Relaxed structures from a DFT study of Ca on Sn's site in SnO2 (P42/mnm)

They can include metastable forms, forms that only their symmetry keeps from distorting, and reference structures, such as a clean host or a free molecule. Many lattices were held, and may come from another functional. Learned potentials proposed many of the starting structures, and made any amorphous part.

A supercell with the defect (1 Ca, 80 O and 39 Sn atoms, charge -2), relaxed in r2SCAN:
120
Lattice="9.5191 -4.7596 -6.4013 -4.7596 -9.5191 6.4013 -9.5191 4.7596 -6.4013" pbc="T T T"
O 0.977 -0.981 -11.031
O 1.504 -3.362 -9.575
O -1.481 -1.469 -9.591
Sn 0 0 -9.602
O -3.369 1.494 -9.577
O -3.829 -5.662 -8.015
O -0.911 -3.818 -8.006
O 3.832 -3.84 -7.986
Sn -2.387 -2.381 -8.006
Sn 2.388 -2.372 -8.002
O -3.853 -0.926 -7.999
O 0.929 -0.926 -7.98
O -5.709 0.919 -7.994
O -3.198 -7.968 -6.402
O -1.404 -6.158 -6.402
O 3.307 -6.216 -6.402
Sn -4.759 -4.777 -6.402
Sn 4.779 -4.766 -6.402
Sn 0.019 -4.737 -6.402
O -3.309 -3.308 -6.402
O 1.469 -3.299 -6.402
O 6.215 -3.303 -6.401
O -6.217 -1.457 -6.402
O -1.468 -1.456 -6.402
Sn -4.774 0.005 -6.402
Sn 0 0 -6.401
O -8.065 1.457 -6.401
O -3.32 1.455 -6.402
Ca -9.516 4.758 -6.401
O -0.895 -8.584 -4.783
O 3.822 -8.596 -4.803
Sn -7.127 -7.155 -4.786
Sn 7.121 -7.154 -4.809
Sn -2.362 -7.124 -4.809
Sn 2.38 -7.139 -4.803
O -3.829 -5.662 -4.788
O 0.938 -5.683 -4.802
O 5.655 -5.695 -4.783
O -5.686 -3.83 -4.808
O -0.911 -3.818 -4.797
O 3.832 -3.84 -4.817
Sn -7.139 -2.38 -4.802
Sn -2.388 -2.381 -4.797
Sn 2.388 -2.372 -4.801
O -8.592 -0.93 -4.808
O -3.853 -0.926 -4.804
O 0.929 -0.927 -4.822
O -5.709 0.919 -4.81
Sn -7.151 2.394 -4.785
O -5.735 -8.539 -4.633
O -1.389 -11.013 -3.176
Sn 0.018 -9.532 -3.199
Sn 4.747 -9.522 -3.204
O 1.46 -8.064 -3.198
O 6.198 -8.074 -3.202
O -3.278 -8.049 -3.189
O -6.263 -6.158 -3.174
O -1.438 -6.205 -3.202
O 3.3 -6.215 -3.198
Sn -9.501 -4.772 -3.203
Sn -4.772 -4.763 -3.198
Sn 0.013 -4.757 -3.204
Sn 4.742 -4.747 -3.199
O 1.504 -3.362 -3.228
O -8.059 -3.304 -3.204
O -3.321 -3.314 -3.2
O -6.219 -1.456 -3.204
O -1.482 -1.47 -3.213
O -10.958 -1.445 -3.2
Sn -9.506 0.003 -3.197
Sn -4.777 0.013 -3.203
Sn 0 0 -3.201
O -3.37 1.494 -3.226
O 0.976 -0.982 -1.771
Sn 2.392 -11.914 -1.616
O 0.95 -10.438 -1.592
O -5.688 -8.592 -1.579
O -0.907 -8.594 -1.598
O 3.833 -8.589 -1.594
Sn -7.147 -7.147 -1.6
Sn -2.372 -7.139 -1.605
Sn 2.38 -7.139 -1.599
O -8.591 -5.68 -1.584
O -3.848 -5.701 -1.605
O 0.927 -5.689 -1.594
O -0.93 -3.856 -1.614
O -10.414 -3.824 -1.619
O -5.697 -3.836 -1.6
Sn -11.88 -2.364 -1.593
Sn -7.139 -2.38 -1.598
Sn -2.398 -2.395 -1.593
Sn 2.368 -2.365 -1.617
O -8.581 -0.924 -1.599
O -3.864 -0.936 -1.619
O -1.439 -10.974 0
O 3.306 -10.977 0
Sn 0.015 -9.525 0
O -3.292 -8.063 0
O 1.458 -8.062 0
O -10.975 -6.216 0
O -6.228 -6.22 0
O -1.45 -6.211 0
Sn -9.538 -4.753 0
Sn -4.778 -4.783 0
Sn -0.001 -4.742 0
O -3.355 -3.361 0
O -8.066 -3.304 0
O -1.562 -1.55 0
O 0.95 -10.438 1.592
O -5.689 -8.593 1.579
O -0.907 -8.593 1.597
Sn -7.147 -7.147 1.6
Sn -2.372 -7.139 1.604
O -8.591 -5.68 1.584
O -3.848 -5.701 1.604
O -0.93 -3.856 1.614
O -1.39 -11.013 3.175
O -3.279 -8.05 3.189
O -6.263 -6.159 3.173
O -5.736 -8.54 4.632
